Relaxed structures from a DFT study of interstitial H near the interface of amorphous HfO2 on amorphous In3GaZn2O8

They can include metastable forms and reference structures, such as a clean host or a free molecule. Learned potentials proposed many of the starting structures, and made any amorphous part.

A periodic cell (Ga10HHf40In30O160Zn20, charge -1), relaxed in r2SCAN:
261
Lattice="11 0 0 0 11 0 0 0 26.6804" pbc="T T T"
O 4.328 5.704 0.318
In 1.73 9.249 0.291
O 5.064 10.971 0.493
Ga 0.826 4.072 0.745
O 3.479 8.233 0.712
In 9.605 1.823 0.949
O 10.484 5.366 0.876
Zn 5.037 1.846 1.063
O 0.423 7.74 1.113
O 6.968 5.28 1.422
Zn 6.899 7.381 1.423
O 7.416 9.629 1.465
O 8.852 7.319 1.551
In 9.618 9.365 1.804
O 0.533 2.608 1.888
O 0.701 10.175 1.913
O 1.922 5.016 2.013
In 4.84 9.488 1.97
In 1.809 0.95 2.115
In 3.655 6.465 2.108
Zn 7.227 0.372 2.311
In 8.861 5.253 2.311
O 3.531 2.157 2.38
Ga 0.736 6.443 2.422
O 9.234 0.383 2.466
O 6.363 2.221 2.514
Zn 5.915 4.087 2.481
O 9.091 3.185 2.726
O 5.381 7.582 2.744
O 3.128 10.396 2.956
Zn 3.002 3.761 3.348
O 2.129 7.312 3.306
O 4.569 4.989 3.479
O 5.794 10.659 3.541
O 10.511 5.848 3.659
Zn 4.311 0.889 3.76
In 1.561 9.22 3.773
Zn 7.733 2.403 3.936
O 10.275 9.048 3.891
In 10.933 3.431 3.957
O 0.7 1.288 4.189
O 7.872 5.611 4.208
In 9.973 0.106 4.513
In 5.757 6.562 4.653
In 9.237 7.352 4.688
O 8.017 0.668 4.919
O 1.826 3.798 4.888
O 7.268 8.056 4.927
In 6.654 9.922 5.342
O 3.536 1.418 5.393
O 7.019 3.08 5.629
O 9.751 3.653 5.654
O 3.864 6.87 5.743
Ga 8.053 4.641 5.825
O 1.878 9.161 5.837
In 1.555 1.481 6.152
In 2.587 5.244 6.22
O 6.28 5.45 6.34
O 4.743 9.717 6.361
O 10.736 0.145 6.507
O 9.877 8.004 6.559
Ga 3.409 8.425 6.589
Ga 4.238 0.451 6.791
Zn 5.452 3.571 6.811
In 7.641 1.447 6.904
Zn 0.294 9.252 6.937
O 7.499 10.376 7.217
O 5.568 1.563 7.381
O 8.764 5.376 7.423
O 0.957 5.581 7.425
O 3.765 4.147 7.496
In 10.503 4.034 7.676
O 2.708 0.473 7.797
O 0.821 2.367 7.948
Ga 9.111 7.116 7.926
O 9.023 2.341 8.124
Zn 6.437 6.035 8.125
O 2.963 8.112 8.417
In 10.325 0.63 8.548
O 6.332 4.055 8.789
O 7.511 7.598 8.756
O 0.502 9.777 8.856
Zn 1.334 6.673 8.965
In 7.058 9.739 9.108
Zn 5.39 1.318 9.339
O 10.352 7.049 9.297
In 2.592 10.023 9.336
Zn 2.102 2.093 9.374
In 4.33 4.454 9.517
O 4.856 10.382 9.558
O 5.29 6.414 9.723
O 7.222 1.12 9.783
In 7.984 3.341 9.788
O 10.004 4.277 9.815
O 9.081 10.043 9.77
O 3.998 2.447 9.912
O 2.648 5.627 10.161
Ga 10.518 8.808 10.266
O 10.433 1.241 10.521
In 3.657 7.439 10.484
O 2.31 0.504 10.739
O 1.316 7.914 10.706
Ga 9.757 5.933 10.808
In 6.961 7.079 10.965
O 1.639 3.018 11.187
O 7.966 5.276 11.198
O 6.565 9.114 11.152
In 8.552 0.568 11.288
O 9.122 7.684 11.361
Ga 5.042 10.122 11.447
In 10.596 3.075 11.607
O 3.516 9.088 11.717
Zn 0.753 0.415 11.844
O 8.479 2.7 11.798
In 3.558 1.946 11.932
O 4.025 4.06 12.119
In 2.043 4.873 12.062
O 10.864 9.689 12.061
O 10.866 5.278 12.183
O 5.343 0.739 12.346
O 5.354 6.741 12.472
In 1.432 8.345 12.763
Zn 8.091 4.254 12.935
In 9.176 8.82 13.118
O 8.049 10.684 13.071
O 10.79 1.518 13.167
Ga 5 5.099 13.219
O 2.541 1.094 13.544
O 2.272 6.484 13.456
O 6.41 4.095 13.794
O 10.733 7.591 13.921
Zn 5.925 7.789 13.948
O 1.216 3.944 13.952
O 5.065 9.835 13.982
O 7.764 7.804 14.175
Hf 6.365 0.425 14.269
Zn 3.129 10.501 14.338
O 9.261 4.678 14.418
Hf 0.09 5.683 14.386
Zn 9.793 0.698 14.695
Hf 1.142 2.113 14.701
O 2.268 8.781 14.718
H 4.917 9.3 14.83
O 4.377 5.366 14.986
O 5.231 1.939 15.105
O 8.082 0.501 15.413
Hf 3.119 6.975 15.384
O 0.494 10.932 15.389
Zn 8.378 6.75 15.596
O 10.4 2.423 15.691
O 4.936 8.042 15.658
Hf 5.849 3.931 15.773
O 1.551 5.855 15.958
O 2.455 2.397 16.229
O 5.893 10.782 16.236
O 10.071 6.003 16.278
O 3.121 10.753 16.32
O 7.506 2.854 16.399
Hf 9.286 3.923 16.412
O 6.984 5.49 16.367
Hf 1.366 9.748 16.7
Hf 4.353 1.234 16.87
O 7.669 7.949 17.092
Hf 7.802 0.961 17.345
O 4.665 3.424 17.331
O 2.528 7.857 17.322
Hf 5.859 8.955 17.272
O 10.823 8.32 17.408
O 0.141 4.112 17.608
Hf 0.667 6.446 17.722
O 9.486 10.706 17.674
Hf 2.024 3.335 17.919
O 8.651 4.679 18.205
O 5.955 1.302 18.332
O 9.235 2.089 18.297
Hf 7.116 6.036 18.351
O 5.309 7.396 18.43
Hf 9.063 8.83 18.365
O 1.297 10.684 18.493
O 4.513 9.92 18.55
O 7.241 10.041 18.561
O 3.37 1.9 18.683
O 2.202 5.184 18.757
O 0.902 2.146 19.133
Hf 10.489 0.58 19.257
O 5.988 4.838 19.325
Hf 10.061 3.686 19.447
Hf 3.596 8.163 19.372
Hf 5.246 3.028 19.451
O 10.687 5.872 19.522
O 8.368 7.202 19.511
O 1.479 7.718 19.74
O 10.015 9.51 20.023
Hf 2.51 0.684 20.102
Hf 5.918 10.731 20.075
O 6.827 2.458 20.514
O 4.52 1.056 20.737
O 9.836 1.949 20.731
O 8.702 4.507 20.713
Hf 1.534 5.778 20.67
O 3.63 6.612 20.672
O 2.73 9.708 20.729
O 5.115 9.065 20.933
O 0.652 0.187 21.022
O 4.276 3.709 21.127
O 0.484 4.002 21.055
Hf 9.303 6.34 21.167
Hf 0.714 9.081 21.21
O 7.359 10.69 21.407
O 2.302 1.939 21.72
O 0.111 6.982 21.893
Hf 7.51 3.487 22.013
Hf 0.322 2.144 22.115
O 8.044 7.61 22.099
Hf 4.408 5.505 22.222
O 6.417 5.199 22.378
O 2.271 5.641 22.547
Hf 3.923 9.128 22.603
Hf 4.154 2.159 22.657
Hf 8.226 9.527 22.671
O 1.977 8.563 22.82
O 10.241 9.394 22.801
O 4.175 0.036 23.107
O 8.854 5.343 23.072
O 6.194 2.359 23.243
O 8.917 2.6 23.28
O 4.829 7.357 23.272
O 4.043 4.057 23.612
O 0.608 0.671 23.736
O 0.455 3.253 23.821
Hf 7.258 6.585 23.812
Hf 1.355 6.872 23.845
O 8.63 10.915 24.246
O 7.282 8.648 24.255
O 3.229 1.854 24.561
Hf 9.736 4.192 24.554
Hf 7.526 1.688 24.679
Hf 10.515 10.237 24.711
O 3.776 9.181 24.839
O 6.134 0.175 24.901
O 10.932 5.901 24.891
O 5.759 5.77 24.997
O 2.808 6.291 25.044
O 0.597 8.492 25.242
Hf 4.12 0.109 25.258
Hf 1.183 1.869 25.299
O 8.038 3.502 25.479
O 8.412 6.254 25.474
Hf 3.86 4.28 25.589
Hf 4.49 7.36 25.601
Hf 7.276 9.882 26.079
O 10.836 0.545 26.212
O 10.593 3.094 26.176
O 9.287 9.134 26.203
O 5.297 3.104 26.318
O 2.158 3.512 26.277
Zn 6.745 4.653 26.309
Hf 10.034 7.103 26.351
O 2.376 0.289 26.464
O 6.06 8.255 26.531
O 7.921 0.948 26.621

A periodic cell (Ga10HHf40In30O160Zn20, charge +1), relaxed in HSE06:
261
Lattice="11 0 0 0 11 0 0 0 26.6804" pbc="T T T"
O 4.35 5.775 0.332
In 1.727 9.242 0.281
O 5.055 0.021 0.551
O 3.486 8.282 0.735
Ga 0.841 4.067 0.76
O 10.521 5.389 0.926
In 9.656 1.813 0.964
Zn 5.066 1.886 1.102
O 0.42 7.779 1.13
O 7.032 5.308 1.439
Zn 6.919 7.404 1.434
O 7.453 9.652 1.476
O 8.875 7.35 1.595
In 9.636 9.393 1.808
O 0.602 2.586 1.921
O 0.721 10.199 1.934
In 1.903 0.934 1.96
O 1.948 5.048 1.988
In 4.853 9.512 1.977
In 3.672 6.516 2.11
Zn 7.223 0.407 2.266
In 8.902 5.264 2.346
O 3.56 2.154 2.429
Ga 0.745 6.452 2.408
O 9.245 0.405 2.498
O 6.431 2.272 2.533
Zn 5.942 4.125 2.45
O 9.168 3.205 2.786
O 5.387 7.621 2.775
O 3.124 10.404 2.966
Zn 3.024 3.809 3.288
O 2.134 7.338 3.286
O 4.608 5.03 3.459
O 5.795 10.696 3.559
O 10.514 5.941 3.666
In 1.565 9.228 3.747
Zn 4.255 0.863 3.819
O 10.286 9.095 3.914
Zn 7.768 2.401 3.972
In 10.992 3.389 3.996
O 7.912 5.628 4.241
O 0.653 1.313 4.314
In 9.959 0.121 4.533
In 5.774 6.571 4.661
In 9.242 7.38 4.665
O 1.857 3.938 4.801
O 7.281 8.082 4.904
O 8.027 0.658 4.975
In 6.646 9.929 5.335
O 3.483 1.354 5.467
O 7.085 3.067 5.687
O 9.813 3.691 5.664
Ga 8.096 4.639 5.841
O 3.859 6.875 5.755
O 1.869 9.167 5.816
In 1.533 1.264 6.236
In 2.613 5.233 6.23
O 6.313 5.465 6.328
O 4.741 9.708 6.34
O 10.696 0.05 6.546
O 9.89 7.928 6.55
Ga 3.401 8.433 6.594
Zn 5.504 3.567 6.843
Ga 4.251 0.422 6.855
In 7.626 1.413 6.975
Zn 0.298 9.18 6.964
O 7.436 10.35 7.231
O 5.563 1.551 7.41
O 3.825 4.193 7.495
O 8.779 5.321 7.46
O 1.008 5.524 7.463
In 10.548 3.988 7.679
O 2.723 0.348 7.848
O 0.847 2.297 7.939
Ga 9.122 7.066 7.93
O 9.081 2.294 8.099
Zn 6.471 6 8.132
O 2.994 8.107 8.426
In 10.334 0.572 8.58
O 6.363 4.026 8.793
O 7.533 7.57 8.75
O 0.518 9.734 8.879
Zn 1.368 6.646 8.994
In 7.045 9.677 9.12
O 10.364 7.009 9.288
Zn 5.399 1.283 9.419
Zn 2.089 2.045 9.409
In 2.631 9.96 9.444
In 4.357 4.412 9.527
O 4.934 10.356 9.624
O 7.273 1.177 9.716
O 5.342 6.354 9.735
In 8.036 3.338 9.755
O 10.044 4.235 9.815
O 9.075 10.023 9.765
O 3.983 2.432 9.914
O 2.701 5.625 10.171
Ga 10.522 8.766 10.271
O 10.441 1.206 10.53
In 3.757 7.38 10.505
O 1.29 7.874 10.707
O 2.284 0.495 10.754
Ga 9.78 5.894 10.791
In 6.967 7.033 11.025
O 6.602 9.056 11.148
In 8.535 0.599 11.242
O 1.636 3.011 11.187
O 7.995 5.263 11.169
O 9.165 7.649 11.354
In 10.618 3.03 11.644
O 3.489 9.09 11.571
Ga 5.112 10.1 11.596
O 8.515 2.705 11.76
Zn 0.739 0.358 11.874
In 3.556 1.933 11.96
In 2.06 4.846 12.045
O 4.027 4.062 12.112
O 10.858 9.614 12.098
O 5.398 0.872 12.231
O 10.88 5.28 12.188
O 5.281 6.787 12.46
In 1.487 8.347 12.715
Zn 8.083 4.221 12.921
In 9.041 8.851 13.026
O 8.041 10.715 13.003
O 10.803 1.478 13.179
Ga 4.987 5.134 13.213
O 2.134 6.443 13.447
O 2.61 0.959 13.561
O 5.201 9.839 13.653
O 6.406 4.141 13.764
O 1.225 3.825 13.928
Zn 5.821 7.998 13.949
O 7.706 7.708 14.039
O 10.647 7.635 14.067
Hf 6.348 0.417 14.221
O 9.308 4.552 14.38
Hf 0.141 5.488 14.372
Zn 3.398 10.352 14.376
O 2.263 8.749 14.637
Zn 9.784 0.725 14.747
Hf 1.201 1.95 14.722
O 4.331 5.325 14.96
H 10.745 8.007 14.955
O 5.219 1.943 15.072
O 8.064 0.414 15.394
Hf 3.104 6.964 15.384
O 0.492 10.906 15.401
Zn 8.303 6.715 15.538
O 10.461 2.403 15.711
Hf 5.836 3.917 15.739
O 4.875 7.972 15.663
O 1.54 5.781 15.939
O 2.476 2.393 16.234
O 10.059 5.958 16.2
O 5.827 10.771 16.164
O 7.508 2.811 16.344
O 3.117 10.75 16.303
Hf 9.279 3.874 16.42
O 6.981 5.454 16.358
Hf 1.404 9.752 16.736
Hf 4.355 1.251 16.847
O 7.65 7.946 17.035
O 2.452 7.84 17.245
Hf 5.807 8.932 17.184
Hf 7.794 0.94 17.323
O 4.706 3.4 17.319
O 10.784 8.299 17.311
O 0.122 4.12 17.618
Hf 0.639 6.415 17.68
O 9.48 10.711 17.674
Hf 2.001 3.333 17.914
O 8.649 4.681 18.192
O 5.953 1.282 18.32
O 9.225 2.094 18.272
Hf 7.097 6.033 18.335
Hf 9.034 8.833 18.331
O 5.315 7.397 18.42
O 4.505 9.892 18.526
O 7.223 10.032 18.5
O 1.295 10.688 18.5
O 3.37 1.922 18.684
O 2.181 5.182 18.738
O 0.894 2.144 19.128
Hf 10.48 0.585 19.253
O 5.991 4.825 19.314
Hf 10.042 3.694 19.446
Hf 3.656 8.157 19.436
Hf 5.255 3.016 19.451
O 10.69 5.898 19.514
O 8.354 7.21 19.486
O 1.527 7.734 19.75
O 10.039 9.494 19.98
Hf 5.897 10.7 20.025
Hf 2.505 0.702 20.102
O 6.831 2.455 20.519
O 4.522 1.035 20.728
O 9.831 1.962 20.721
O 8.7 4.529 20.722
Hf 1.538 5.793 20.656
O 3.641 6.56 20.674
O 2.723 9.736 20.756
O 5.069 9.027 20.909
O 0.64 0.205 21.014
O 0.481 4.01 21.041
Hf 9.305 6.363 21.143
O 4.321 3.695 21.162
Hf 0.718 9.09 21.197
O 7.327 10.626 21.372
O 2.31 1.943 21.728
O 0.118 6.997 21.883
Hf 7.5 3.495 22.009
Hf 0.325 2.163 22.093
O 8.05 7.619 22.106
Hf 4.405 5.494 22.25
O 6.423 5.214 22.404
O 2.266 5.641 22.549
Hf 3.907 9.15 22.617
Hf 4.168 2.152 22.665
Hf 8.216 9.533 22.675
O 1.972 8.571 22.83
O 10.231 9.413 22.797
O 4.224 0.043 23.135
O 8.874 5.366 23.08
O 6.208 2.361 23.269
O 8.905 2.623 23.291
O 4.801 7.382 23.282
O 4.046 4.048 23.647
O 0.607 0.685 23.731
O 0.438 3.256 23.829
Hf 7.284 6.587 23.811
Hf 1.363 6.874 23.836
O 7.297 8.646 24.276
O 8.627 10.916 24.263
O 3.221 1.826 24.575
Hf 9.729 4.219 24.562
Hf 7.547 1.707 24.689
Hf 10.527 10.251 24.695
O 10.949 5.917 24.917
O 3.759 9.21 24.86
O 6.15 0.198 24.962
O 5.772 5.813 25.008
O 2.824 6.313 25.055
Hf 4.142 0.123 25.282
Hf 1.182 1.903 25.27
O 0.606 8.511 25.252
O 8.048 3.511 25.496
O 8.435 6.247 25.493
Hf 3.857 4.34 25.613
Hf 4.506 7.399 25.599
Hf 7.317 9.889 26.083
O 10.865 0.566 26.205
O 10.603 3.12 26.215
O 9.319 9.148 26.226
O 2.172 3.516 26.288
Zn 6.769 4.694 26.313
O 5.28 3.193 26.408
Hf 10.046 7.113 26.37
O 2.393 0.294 26.527
O 6.057 8.307 26.567
O 7.963 0.964 26.652

A periodic cell (Ga10HHf40In30O160Zn20, net moment 1 μB), relaxed in HSE06:
261
Lattice="11 0 0 0 11 0 0 0 26.6804" pbc="T T T"
O 4.335 5.785 0.328
In 1.711 9.246 0.267
O 5.039 0.032 0.533
O 3.47 8.291 0.72
Ga 0.826 4.079 0.756
O 10.503 5.398 0.92
In 9.634 1.826 0.959
Zn 5.06 1.89 1.11
O 0.401 7.789 1.12
O 7.025 5.314 1.431
Zn 6.896 7.4 1.423
O 7.421 9.674 1.472
O 8.85 7.36 1.57
In 9.602 9.403 1.794
In 1.897 0.946 1.932
O 0.596 2.592 1.916
O 0.69 10.219 1.899
O 1.933 5.07 1.968
In 4.843 9.524 1.961
In 3.652 6.532 2.106
Zn 7.207 0.418 2.301
O 3.553 2.157 2.437
Zn 5.931 4.137 2.444
In 8.891 5.276 2.353
Ga 0.724 6.463 2.403
O 9.226 0.416 2.486
O 6.439 2.291 2.515
O 9.167 3.215 2.773
O 5.37 7.632 2.758
O 3.101 10.413 2.924
Zn 3.015 3.824 3.273
O 2.108 7.366 3.265
O 4.597 5.043 3.442
O 5.756 10.711 3.551
O 10.484 5.982 3.658
In 1.514 9.257 3.693
Zn 4.196 0.848 3.85
O 10.238 9.105 3.885
Zn 7.76 2.443 3.972
In 10.994 3.353 4.005
O 7.885 5.633 4.241
O 0.641 1.286 4.317
In 9.922 0.122 4.528
In 5.746 6.587 4.661
In 9.213 7.395 4.668
O 1.838 3.995 4.758
O 7.989 0.681 4.947
O 7.255 8.104 4.87
In 6.607 9.942 5.326
O 3.445 1.316 5.509
O 9.79 3.681 5.641
O 7.054 3.098 5.684
O 3.807 6.907 5.673
O 1.816 9.295 5.742
Ga 8.078 4.658 5.852
In 2.582 5.262 6.22
In 1.504 1.112 6.26
O 6.299 5.517 6.346
O 4.712 9.707 6.32
O 10.623 0.017 6.535
Ga 3.322 8.468 6.513
O 9.873 7.912 6.551
Ga 4.234 0.403 6.914
Zn 5.492 3.594 6.869
In 7.603 1.425 6.955
Zn 0.289 9.157 6.978
O 7.412 10.362 7.208
O 5.544 1.571 7.398
O 3.818 4.256 7.488
O 8.793 5.298 7.454
O 1 5.5 7.484
In 10.557 3.96 7.664
O 2.712 0.275 7.911
O 0.83 2.237 7.924
Ga 9.123 7.032 7.938
O 9.061 2.302 8.069
Zn 6.344 6.048 8.163
O 2.793 8.099 8.243
In 10.282 0.567 8.572
O 7.512 7.549 8.736
O 6.319 4.077 8.803
O 0.459 9.752 8.866
Zn 1.45 6.707 8.979
In 7.014 9.658 9.094
O 10.378 7.007 9.287
Zn 5.409 1.316 9.414
Zn 2.112 1.923 9.368
In 4.289 4.453 9.534
In 2.599 9.777 9.518
O 5.002 10.386 9.571
O 7.278 1.248 9.721
In 8.005 3.354 9.743
O 9.018 10.03 9.742
O 10.017 4.225 9.788
O 5.248 6.406 9.82
O 3.973 2.447 9.891
O 2.643 5.631 10.242
Ga 10.487 8.786 10.254
O 10.406 1.185 10.522
O 2.308 0.436 10.742
O 1.288 7.992 10.707
Ga 9.779 5.892 10.776
In 6.981 7.042 10.968
In 3.753 7.159 11.119
O 1.631 2.949 11.184
O 7.988 5.259 11.162
O 6.617 9.057 11.167
In 8.5 0.58 11.253
O 9.137 7.65 11.328
O 3.537 9.124 11.499
Ga 5.128 10.116 11.538
In 10.593 3.019 11.575
O 8.497 2.701 11.762
Zn 0.749 0.382 11.851
In 3.564 1.907 11.928
O 4.025 4.053 12.116
In 2.013 4.767 12.103
O 10.802 9.677 12.076
O 5.424 0.863 12.227
O 10.852 5.221 12.166
O 5.387 6.737 12.539
In 1.305 8.302 12.776
Zn 8.024 4.195 12.904
O 8.075 10.683 13.033
In 9.122 8.794 13.066
O 10.81 1.514 13.156
O 2.581 6.582 13.163
Ga 4.949 5.088 13.279
O 2.593 1.015 13.557
O 5.111 9.838 13.638
O 6.377 4.107 13.81
O 1.214 3.932 13.949
O 10.67 7.484 13.855
Zn 5.799 8.046 13.961
O 7.711 7.728 14.106
Hf 6.353 0.34 14.238
Zn 3.321 10.375 14.334
O 9.165 4.609 14.423
Hf 10.951 5.572 14.37
O 2.202 8.759 14.649
Zn 9.774 0.741 14.695
Hf 1.176 2.037 14.687
H 7.287 9.146 14.899
O 4.294 5.296 15.011
O 5.221 1.91 15.102
Hf 3.106 6.992 15.346
O 8.061 0.518 15.403
O 0.472 10.956 15.395
Zn 8.275 6.688 15.598
O 10.432 2.456 15.661
O 4.865 7.963 15.676
Hf 5.808 3.888 15.778
O 1.463 5.906 15.818
O 2.448 2.381 16.232
O 5.823 10.782 16.215
O 10 5.949 16.256
O 3.095 10.724 16.29
O 7.469 2.833 16.427
Hf 9.248 3.87 16.45
O 6.926 5.452 16.4
Hf 1.352 9.743 16.682
Hf 4.329 1.213 16.85
O 7.649 7.912 17.087
Hf 5.822 8.928 17.178
Hf 7.777 0.94 17.335
O 4.643 3.395 17.346
O 2.458 7.826 17.256
O 10.781 8.296 17.39
O 0.136 4.122 17.606
Hf 0.64 6.424 17.646
O 9.46 10.7 17.682
Hf 2.018 3.325 17.914
O 9.247 2.098 18.249
O 8.636 4.675 18.228
O 5.937 1.278 18.339
Hf 7.075 6.027 18.365
O 5.31 7.401 18.428
Hf 9.034 8.82 18.36
O 4.496 9.893 18.519
O 7.215 10.025 18.515
O 1.278 10.683 18.481
O 3.355 1.893 18.686
O 2.179 5.195 18.712
O 0.895 2.149 19.133
Hf 10.483 0.581 19.235
O 5.965 4.816 19.337
Hf 10.055 3.695 19.442
Hf 3.631 8.158 19.399
Hf 5.235 3.001 19.455
O 10.689 5.896 19.513
O 8.342 7.201 19.518
O 1.514 7.739 19.761
O 10.017 9.502 20.008
Hf 5.884 10.696 20.023
Hf 2.492 0.691 20.099
O 6.822 2.458 20.522
Hf 1.534 5.799 20.638
O 4.513 1.04 20.731
O 9.831 1.96 20.71
O 8.717 4.514 20.74
O 3.631 6.565 20.659
O 2.716 9.732 20.751
O 5.06 9.029 20.906
O 0.633 0.203 21.009
O 0.488 4.01 21.04
Hf 9.304 6.355 21.148
O 4.294 3.693 21.16
Hf 0.708 9.09 21.197
O 7.312 10.632 21.377
O 2.3 1.936 21.726
O 0.11 6.996 21.888
Hf 7.486 3.502 22.006
Hf 0.318 2.163 22.083
O 8.048 7.618 22.113
Hf 4.391 5.499 22.234
O 6.409 5.222 22.395
O 2.258 5.649 22.539
Hf 3.9 9.15 22.603
Hf 4.154 2.156 22.66
Hf 8.209 9.534 22.668
O 1.963 8.575 22.83
O 10.225 9.414 22.802
O 4.207 0.045 23.127
O 8.855 5.368 23.085
O 6.193 2.37 23.267
O 8.893 2.626 23.285
O 4.792 7.383 23.277
O 4.035 4.056 23.643
O 0.595 0.69 23.725
O 0.422 3.261 23.823
Hf 7.266 6.595 23.807
Hf 1.348 6.877 23.826
O 7.28 8.656 24.269
O 8.616 10.922 24.251
O 3.207 1.833 24.567
Hf 9.715 4.223 24.557
Hf 7.536 1.711 24.679
Hf 10.512 10.26 24.691
O 6.136 0.204 24.947
O 10.934 5.922 24.912
O 3.747 9.214 24.852
O 5.757 5.815 25.006
O 2.809 6.318 25.049
O 0.588 8.518 25.244
Hf 4.128 0.128 25.27
Hf 1.167 1.912 25.263
O 8.035 3.516 25.489
O 8.416 6.257 25.487
Hf 3.846 4.348 25.609
Hf 4.49 7.404 25.592
Hf 7.297 9.903 26.078
O 10.847 0.583 26.196
O 10.591 3.131 26.213
O 9.299 9.161 26.219
O 2.159 3.522 26.283
Zn 6.756 4.695 26.309
O 5.262 3.2 26.411
Hf 10.026 7.12 26.365
O 2.375 0.3 26.509
O 7.953 0.971 26.632
O 6.042 8.314 26.558
